Relaxed structures: amorphous Pb50Bi28W10Te12 oxide

A learned potential made each cell by melting and quenching, and DFT then relaxed it at 0 K.

A cell of the glass, with its volume free (Bi12O61Pb21Te5W4), relaxed in r2SCAN+rVV10:
103
Lattice="12.4577 0 0 0 12.4577 0 0 0 12.4577" pbc="T T T"
Pb 4.619 3.013 0.022
Pb 4.161 7.792 0.309
O 2.42 3.291 0.483
Pb 7.175 5.679 0.551
O 10.121 0.808 0.733
O 3.797 0.95 0.724
O 7.23 11.355 0.726
O 11.594 11.001 0.838
Bi 8.266 9.682 1.487
O 2.606 6.805 1.573
O 1.075 0.609 1.718
O 5.568 6.768 1.742
Bi 1.333 10.917 1.916
O 8.302 6.959 2.01
O 3.554 10.547 2.004
Pb 10.402 6.185 2.138
Pb 11.537 2.25 2.197
Pb 8.195 0.688 2.426
O 6.976 4.383 2.496
Bi 2.628 1.865 2.593
Pb 4.088 5.166 2.574
O 9.781 4.064 2.674
O 6.735 9.296 2.955
O 8.847 11.101 3.052
O 0.903 5.675 3.325
Te 1.769 7.368 3.434
O 10.179 1.211 3.614
Bi 6.908 7.221 3.647
Te 8.242 3.939 3.815
O 3.243 0.259 3.885
O 0.833 2.258 4.019
O 3.473 6.77 4.014
Bi 4.398 10.891 3.954
Bi 11.069 11.648 4.218
O 0.984 11.296 4.405
O 8.532 5.617 4.543
O 3.141 3.808 4.589
O 8.843 8.359 4.628
O 7.056 0.243 4.651
O 3.031 9.434 4.723
O 11.526 9.118 4.759
Bi 7.754 10.4 4.951
Pb 1.026 4.285 5.111
O 5.435 5.143 5.094
O 5.159 2.26 5.333
Te 10.459 7.748 5.435
O 1.361 7.478 5.468
Pb 1.655 0.625 5.59
O 9.645 11.195 5.748
O 11.79 0.395 5.924
W 4.512 3.844 5.87
O 5.77 9.193 5.98
Bi 1.246 9.631 6.003
Pb 4.056 7.708 6.206
Bi 10.768 2.229 6.259
Te 6.471 0.783 6.36
O 4.918 12.165 6.447
O 8.406 3.315 6.719
O 3.148 4.123 7.162
O 10.165 8.279 7.194
O 7.397 11.741 7.285
O 3.065 9.632 7.442
O 5.691 3.802 7.486
O 12.233 2.854 7.747
Pb 5.37 10.319 7.818
O 9.882 1.235 7.882
Pb 9.573 11.502 7.923
Te 7.498 4.101 8.109
Pb 0.898 6.279 8.135
O 0.492 8.588 8.481
Pb 1.937 2.739 8.619
O 2.831 7.08 8.966
O 7.839 9.163 9.11
Pb 10.909 8.686 9.305
O 7.222 2.711 9.366
Bi 5.086 1.251 9.528
O 5.978 7 9.456
Pb 2.375 9.214 9.496
Pb 11.04 2.024 9.637
Bi 4.002 5.362 9.569
O 9.613 4.081 9.717
O 1.88 4.652 9.741
O 11.558 6.472 9.942
O 8.854 6.627 10.111
W 7.446 7.759 10.103
O 4.077 2.91 10.314
O 3.638 12.449 10.474
O 9.143 0.437 10.794
W 10.492 5.262 10.782
O 11.85 12.256 10.832
Pb 7.441 11.344 10.929
O 6.215 1.012 11.309
O 11.717 4.122 11.346
Pb 8.085 2.27 11.461
Pb 1.722 0.923 11.679
O 3.895 5.755 11.692
O 9.537 10.463 11.65
O 7.091 8.314 11.773
W 10.614 11.878 12.073
Pb 1.59 5.178 12.169
O 2.109 11.225 12.336
O 9.809 5.718 12.418
Bi 4.262 11.484 12.428

A cell of the glass, with its volume free (Bi12O61Pb21Te5W4), relaxed in r2SCAN+rVV10:
103
Lattice="12.4564 0 0 0 12.4564 0 0 0 12.4564" pbc="T T T"
Te 9.047 7.853 0.205
O 8.28 9.555 0.449
Pb 11.22 5.24 0.591
O 4.356 6.176 0.828
O 12.267 3.362 0.901
O 4.682 10.254 0.868
O 7.413 1.546 1.292
Pb 4.923 2.035 1.343
O 2.916 3.271 1.266
O 6.021 4.06 1.497
O 12.206 10.273 1.57
O 1.354 5.64 1.791
O 6.964 6.61 1.908
O 9.821 7.898 1.941
O 2.411 8.75 1.906
Pb 8.145 3.486 2.328
W 3.951 9.565 2.324
Bi 1.257 3.606 2.484
Pb 0.556 7.549 2.766
Pb 7.344 12.159 2.791
Bi 5.229 5.942 2.998
O 5.039 8.334 3.033
Pb 7.878 8.243 3.185
W 11.782 10.885 3.188
O 10.09 11.466 3.191
O 3.68 10.875 3.518
O 0.283 12.305 3.629
O 5.583 1.079 3.748
O 8.289 1.349 3.991
O 2.949 4.698 4.064
Bi 10.386 1.479 4.168
O 6.899 4.431 4.186
Pb 3.465 0.582 4.359
O 9.024 6.427 4.391
O 11.988 9.638 4.492
Pb 11.272 5.248 4.734
O 1.038 6.728 4.825
O 9.996 3.409 4.941
O 6.45 6.928 4.978
O 7.069 11.646 5.229
Te 7.71 5.599 5.447
W 2.281 5.491 5.519
Bi 6.508 1.195 5.698
O 0.767 4.277 5.747
O 3.459 6.911 5.714
Bi 10.16 8.775 5.998
O 10.577 0.958 6.203
O 4.522 0.569 6.29
O 5.417 9.858 6.544
Te 7.222 10.343 6.708
Pb 12.264 11.896 6.655
O 10.477 5.289 6.78
O 3.129 4.476 6.93
Pb 5.118 7.613 7.017
O 8.578 7.609 7.11
Pb 9.797 3.124 7.21
O 11.53 7.878 7.238
O 10.471 10.536 7.322
Pb 1.382 2.82 7.472
Bi 1.346 8.506 7.532
O 1.407 6.319 7.591
Pb 3.703 11.313 7.83
O 7.218 11.806 7.89
O 11.742 3.393 8.338
O 3.321 8.326 8.45
Bi 11.708 5.764 8.479
O 7.182 9.134 8.547
O 1.068 10.678 8.506
Pb 9.451 0.042 8.612
O 12.004 0.331 8.84
O 6.929 5.991 8.808
Bi 3.002 5.629 8.911
W 8.023 7.36 8.906
O 2.507 0.367 9.368
O 9.664 6.738 9.423
Bi 10.749 9.199 9.43
O 1.697 4.073 9.453
O 0.32 8.102 9.488
Pb 5.27 2.871 9.803
O 4.729 10.961 9.824
Te 0.859 11.899 9.941
O 9.325 10.902 10.187
Pb 4.183 8.666 10.512
Pb 12.307 2.737 10.592
Te 9.138 4.027 10.624
O 7.708 7.998 10.648
Pb 7.08 10.287 10.601
O 12 10.41 10.74
O 9.834 2.279 10.755
O 7.278 3.235 10.882
O 11.173 4.674 10.862
O 2.435 6.943 10.929
O 2.404 9.887 11.058
O 4.575 4.462 11.174
O 5.321 1.393 11.432
Pb 3.713 12.089 11.424
Bi 0.951 8.478 11.522
Pb 7.625 1.092 11.634
O 10.539 8.625 11.747
Bi 2.728 5.099 12.348
Bi 6.2 5.473 12.329
Pb 10.322 10.953 12.344
O 8.993 4.489 12.455

A cell of the glass, with its volume free (Bi12O61Pb21Te5W4), relaxed in r2SCAN+rVV10:
103
Lattice="12.9289 0 0 0 12.9289 0 0 0 12.9289" pbc="T T T"
O 4.756 12.222 0.203
Bi 2.809 0.181 0.547
O 9.263 1.28 0.55
Pb 1.854 3.716 0.553
O 7.719 11.754 0.586
O 3.492 2.209 0.823
Pb 7.576 2.664 0.805
O 5.854 9.491 0.864
Bi 9.601 12.342 1.358
Te 0.614 7.689 1.541
O 12.106 6.501 1.595
O 8.573 8.921 1.766
Bi 5.926 12.082 2.012
O 6.32 1.34 2.084
O 12.585 9.243 2.079
O 5.31 4.302 2.16
Te 4.164 5.749 2.54
O 2.578 4.457 2.605
Pb 11.468 4.491 2.578
O 3.725 12.721 2.599
O 5.972 6.741 2.826
O 8.536 2.9 2.891
Pb 4.383 2.295 2.966
O 9.696 5.685 2.963
Bi 10.028 7.918 2.968
Bi 6.625 8.848 3.114
O 1.404 7.32 3.192
Pb 2.82 10.814 3.312
O 8.1 12.793 3.412
Bi 7.539 5.385 3.734
W 7.965 1.589 4.024
O 4.756 10.203 3.983
Pb 12.508 10.482 4.032
O 8.228 7.483 4.143
O 12.719 5.056 4.397
O 4.059 5.571 4.441
O 10.442 9.751 4.455
Pb 1.977 4.291 4.84
O 6.448 2.028 4.85
O 7.527 10.248 4.916
Te 12.884 6.991 5.012
O 9.135 1.531 5.315
Bi 9.21 11.378 5.264
O 2.319 11.738 5.28
O 0.539 9.027 5.424
Bi 3.602 7.624 5.577
O 5.785 8.227 5.56
O 1.591 6.398 5.751
Te 3.044 0.682 5.925
O 7.143 5.537 5.851
O 4.777 12.821 5.949
Bi 5.537 10.539 6.027
Bi 7.536 7.508 6.478
O 12.097 6.725 6.785
O 3.944 2.153 6.969
O 3.608 9.471 6.968
Pb 1.632 10.456 7.014
O 9.643 10.546 7.203
Pb 6.13 1.24 7.266
O 4.02 6.647 7.399
Bi 10.459 8.381 7.397
O 7.515 12.011 7.404
O 2.267 0.173 7.57
Pb 5.381 4.92 7.777
O 6.773 9.532 7.87
Pb 11.8 5.328 8.506
O 9.911 6.445 8.464
O 6.703 6.755 8.455
W 8.062 10.717 8.586
Pb 11.517 11.796 8.641
O 11.915 9.343 8.67
Pb 4.853 8.38 8.906
O 4.884 0.258 9.136
Pb 3.031 1.768 9.115
O 8.994 8.953 9.056
O 9.556 11.634 9.498
O 4.503 4.928 9.923
Pb 8.381 6.999 9.944
O 0.819 0.648 9.953
O 12.331 7.017 9.984
O 1.543 8.79 10.104
O 7.16 11.121 10.089
Pb 2.116 11.381 10.21
O 10.953 1.118 10.314
W 12.719 8.744 10.298
Pb 2.62 6.036 10.435
O 12.501 10.821 10.552
O 4.475 10.757 10.783
Te 5.192 12.513 10.952
Pb 8.919 0.142 11.114
W 12.567 1.409 11.057
O 3.42 0.348 11.237
O 0.025 3.119 11.18
O 4.338 7.45 11.266
Pb 5.296 5.489 11.92
O 12.327 8.795 12.086
O 10.244 11.723 12.349
O 1.711 11.066 12.362
O 3.142 5.167 12.468
O 12.728 0.566 12.64
Pb 3.927 9.266 12.656
Pb 7.777 9.617 12.689
Bi 12.489 11.01 12.72

A cell of the glass, with its volume free (Bi10O60Pb20Te5W5), relaxed in r2SCAN+rVV10:
100
Lattice="12.1113 0 0 0 12.1113 0 0 0 12.1113" pbc="T T T"
Te 3.725 0.978 0.016
O 5.582 10.626 0.224
Pb 0.467 2.741 0.617
O 5.064 7.826 0.8
Pb 3.591 9.606 0.789
O 10.18 2.934 0.942
O 1.056 8.787 1.242
Bi 6.979 9.293 1.2
O 5.331 4.928 1.542
O 10.856 10.549 1.724
Pb 9.841 4.975 1.792
O 2.388 6.494 1.799
W 10.891 8.615 1.845
Pb 9.224 0.327 1.897
O 11.665 6.884 2.002
Pb 6.345 2.994 2.11
O 0.38 1.258 2.273
O 7.473 11.102 2.324
O 9.244 8.249 2.378
W 1.5 7.703 2.784
Bi 0.662 11.258 2.759
O 8.14 3.961 3.185
O 12.003 8.92 3.423
O 11.371 4.492 3.499
O 2.82 8.706 3.466
Pb 4.8 5.901 3.615
O 5.025 11.498 3.599
Pb 1.651 4.215 3.65
Pb 3.846 1.295 3.971
Pb 11.076 2.045 4.011
O 6.212 9.176 3.986
O 7.259 0.993 4.052
O 5.568 3.727 4.062
O 1.103 6.552 4.197
W 6.799 11.407 4.177
O 2.27 11.839 4.534
O 11.734 11.81 4.527
O 8.448 10.448 4.689
O 6.834 5.98 4.811
Bi 7.934 8.202 4.894
O 0.902 2.624 5.047
Te 7.548 4.226 4.986
Bi 11.03 6.051 4.962
Pb 4.351 9.456 5.233
O 2.875 4.931 5.487
O 9.262 4.896 5.534
Pb 10.174 11.034 6.035
O 6.29 11.278 5.968
O 9.331 1.201 6.125
O 4.204 1.414 6.082
O 0.741 9.873 6.066
W 1.366 11.513 6.117
O 4.118 7.216 6.15
O 0.001 5.153 6.535
Te 2.405 6.484 6.553
Pb 4.391 3.53 6.808
O 6.826 8.323 6.762
O 9.439 8.494 6.767
O 0.206 0.422 7.072
Bi 0.144 3.007 7.098
O 2.665 11.372 7.335
Pb 5.059 0.11 7.594
W 8.62 1.702 7.693
O 6.819 1.818 7.717
O 2.152 2.921 7.843
Pb 5.775 6.592 7.871
O 3.044 5.644 8.124
O 9.278 3.259 8.22
O 2.223 8.315 8.184
Te 8.278 8.96 8.197
Bi 11.985 8.768 8.278
O 9.141 0.518 8.909
Bi 10.575 5.442 8.914
O 8.003 7.263 8.992
O 4.439 3.478 9.22
O 4.946 8.223 9.162
O 9.952 9.228 9.218
O 12.092 4 9.282
Te 3.353 9.184 9.393
O 11.958 7.024 9.519
Pb 1.154 0.233 9.626
Bi 2.375 4.11 9.583
O 0.524 10.171 9.727
Pb 6.34 3.315 10.152
O 9.682 5.168 10.837
Pb 6.93 11.586 10.77
O 6.274 5.514 10.903
Bi 9.796 2.291 11.03
O 2.812 8.318 10.995
Pb 10.383 10.498 11.07
O 3.066 11.711 11.051
Pb 8.188 6.782 11.237
O 11.681 1.289 11.257
O 5.343 1.488 11.346
O 2.586 2.309 11.442
Pb 0.744 7.108 11.631
O 8.183 9.868 11.612
O 8.557 0.728 11.909
Bi 4.52 6.022 12.041
O 10.83 8.417 12.108

A cell of the glass, with its volume free (Bi12O61Pb21Te5W4), relaxed in r2SCAN+rVV10:
103
Lattice="12.3578 0 0 0 12.3578 0 0 0 12.3578" pbc="T T T"
Bi 9.947 0.589 0.208
O 7.626 1.757 0.21
Pb 12.342 7.003 0.235
O 6.741 4.647 0.291
O 1.125 5.076 0.333
O 1.598 8.681 0.303
Pb 5.474 7.825 0.397
Bi 5.684 2.68 0.506
Pb 2.546 0.867 0.588
O 10.063 10.751 0.92
O 7.198 9.09 0.958
Pb 3.045 5.754 1.445
O 9.676 6.167 1.602
Pb 2.991 9.933 1.551
O 0.047 11.602 2.007
Pb 0.109 3.929 2.187
O 4.331 8.291 2.264
O 0.227 6.368 2.434
O 11.285 8.856 2.445
W 11 10.658 2.534
O 6.505 12.164 2.49
Pb 8.175 1.575 2.908
O 6.425 2.917 2.912
O 2.24 4.078 3.025
Pb 8.093 8.709 3.018
O 4.935 5.039 3.225
Te 6.858 4.931 3.27
O 6.734 6.977 3.402
O 9.702 11.572 3.431
Bi 10.802 6.767 3.459
O 12.128 2.017 3.993
Bi 3.925 3.09 3.957
O 6.442 9.879 4.091
W 6.15 11.649 4.204
O 11.667 4.867 4.344
Pb 4.808 7.635 4.374
O 4.395 11.911 4.4
O 11.789 10.535 4.465
Te 0.905 0.671 4.602
O 7.333 0.644 4.775
Bi 1.062 9.219 4.769
O 7.003 4.649 5.111
Bi 1.272 5.689 5.109
O 2.333 1.765 5.189
O 12.247 7.521 5.273
O 9.203 9.219 5.404
O 3.758 4.133 5.811
Pb 11.164 3.228 5.871
Pb 10.078 11.254 5.87
O 0.028 0.618 6.273
O 7.072 7.641 6.337
O 6.277 11.461 6.333
Te 8.945 7.654 6.418
O 4.471 9.33 6.404
O 1.66 10.389 6.405
O 0.758 4.161 6.517
Pb 3.826 11.374 6.691
O 5.42 1.806 6.904
O 2.055 6.975 6.944
Pb 5.739 4.544 7
Te 6.903 0.726 7.17
Pb 2.466 2.942 7.27
O 4.826 6.677 7.478
O 11.387 10.196 7.53
O 10.349 5.647 7.663
Bi 5.743 8.54 7.86
Bi 0.578 11.459 8.045
O 9.183 8.386 8.111
W 2.983 6.664 8.449
O 11.058 3.083 8.615
O 3.403 4.882 8.647
Pb 11.7 8.216 8.733
O 6.513 0.056 8.908
O 11.053 0.273 8.976
W 10.222 4.638 9.102
O 3.863 8.117 9.289
Bi 9.085 10.638 9.351
O 8.509 4.348 9.51
O 1.693 6.679 9.687
O 1.019 9.885 9.703
Pb 4.184 1.303 9.963
Te 11.808 1.594 10.081
Pb 7.875 1.876 10.194
Pb 3.44 10.263 10.231
O 10.55 9.461 10.341
O 10.969 5.437 10.5
O 5.714 2.868 10.622
O 7.721 9.583 10.615
Pb 1.915 4.255 10.745
Pb 5.65 5.199 10.654
O 8.882 12.123 10.986
O 10.344 2.323 11.053
O 2.374 2.044 11.168
O 8.156 6.711 11.385
O 11.905 0.307 11.588
Bi 0.288 10.297 11.711
O 2.152 11.359 11.808
O 3.856 4.689 11.929
O 4.681 0.583 12.049
Bi 8.993 8.579 12
O 4.534 9.793 12.156
Bi 8.89 5.017 12.34
Pb 6.474 11.272 12.301

A cell of the glass, with its volume free (Bi12O61Pb21Te5W4), relaxed in r2SCAN+rVV10:
103
Lattice="12.5499 0 0 0 12.5499 0 0 0 12.5499" pbc="T T T"
Pb 6.632 3.209 0.267
O 4.961 5.153 0.415
Bi 0.986 8.478 0.669
Pb 4.46 12.523 0.678
O 2.919 7.635 0.896
O 8.802 1.918 1.006
Pb 9.996 -0.001 1.187
O 2.078 4.672 1.175
Pb 12.44 5.233 1.261
O 4.662 2.171 1.359
O 2.524 0.176 2.287
Pb 5.792 5.862 2.265
O 0.116 7.43 2.256
O 7.884 11.363 2.319
Bi 9.309 3.384 2.47
O 7.248 3.997 2.465
Bi 3.055 2.963 2.564
O 1.611 9.93 2.601
O 9.535 9.187 3.038
O 4.066 4.751 3.219
W 2.241 11.393 3.432
Pb 7.002 1.096 3.726
O 9.177 1.7 3.733
Pb 2.304 6.805 3.759
W 8.367 10.506 3.819
O 1.135 4.898 3.963
O 10.644 5.781 4.035
Bi 11.648 9 3.972
O 7.124 9.313 4.26
O 3.712 10.978 4.327
O 11.621 3.267 4.41
O 3.86 2.186 4.469
Pb 8.711 7.088 4.625
O 1.01 11.95 4.607
W 12.057 4.954 4.802
O 10.14 10.858 4.779
O 7.857 11.925 4.917
O 0.227 7.18 5.068
Pb 10.931 1.033 5.161
Pb 4.967 4.022 5.209
Pb 4.932 8.453 5.375
O 10.286 8.328 5.567
O 7 2.257 5.777
O 3.588 6.481 5.805
Pb 2.131 1.995 5.956
O 12.154 9.807 6.174
Pb 5.136 12.008 6.446
O 9.812 2.466 6.541
O 12.094 4.976 6.597
W 10.062 10.31 6.682
O 3.337 3.685 6.837
O 8.76 6.369 6.803
O 8.377 9.874 6.873
Bi 1.501 11.087 6.862
O 3.112 0.251 7.005
O 6.265 7.605 7.022
Bi 12.068 7.75 7.045
O 4.449 9.884 7.026
Te 8.174 1.811 7.175
Te 6.913 5.843 7.271
O 10.138 11.997 7.27
O 0.304 0.099 7.58
Bi 3.018 5.814 7.681
O 1.573 8.216 7.741
O 7.933 3.339 8.237
Pb 10.081 4.527 8.212
O 5.018 5.279 8.246
O 10.699 9.428 8.211
Pb 5.059 2.929 8.436
O 5.569 11.663 8.745
Bi 5.369 9.443 8.904
O 7.477 6.052 9.05
O 3.696 7.652 9.017
Pb 8.771 8.117 9.094
O 1.217 10.473 9.075
Bi 0.664 2.699 9.226
Pb 11.7 11.866 9.326
O 11.08 2.763 9.419
O 3.098 2.404 9.486
Te 2.126 8.751 9.531
Pb 3.05 12.463 9.689
O 3.576 9.959 10.002
Pb 6.905 0.037 10.239
O 9.974 6.392 10.194
O 0.682 0.82 10.265
O 5.423 3.818 10.519
Pb 5.816 6.016 10.669
Pb 9.586 2.464 11.087
O 5.191 1.057 11.295
O 0.952 3.315 11.259
O 6.412 10.605 11.287
O 8.408 8.556 11.41
Bi 3.721 2.748 11.502
O 2.674 0.679 12.049
O 11.024 1.001 11.956
O 7.763 5.508 11.992
Te 9.532 6.129 12
O 10.29 4.404 12.219
Bi 2.846 5.892 12.238
O 0.647 6.603 12.191
O 8.92 11.293 12.152
Bi 0.593 1.503 12.337
Te 7.696 9.908 12.491
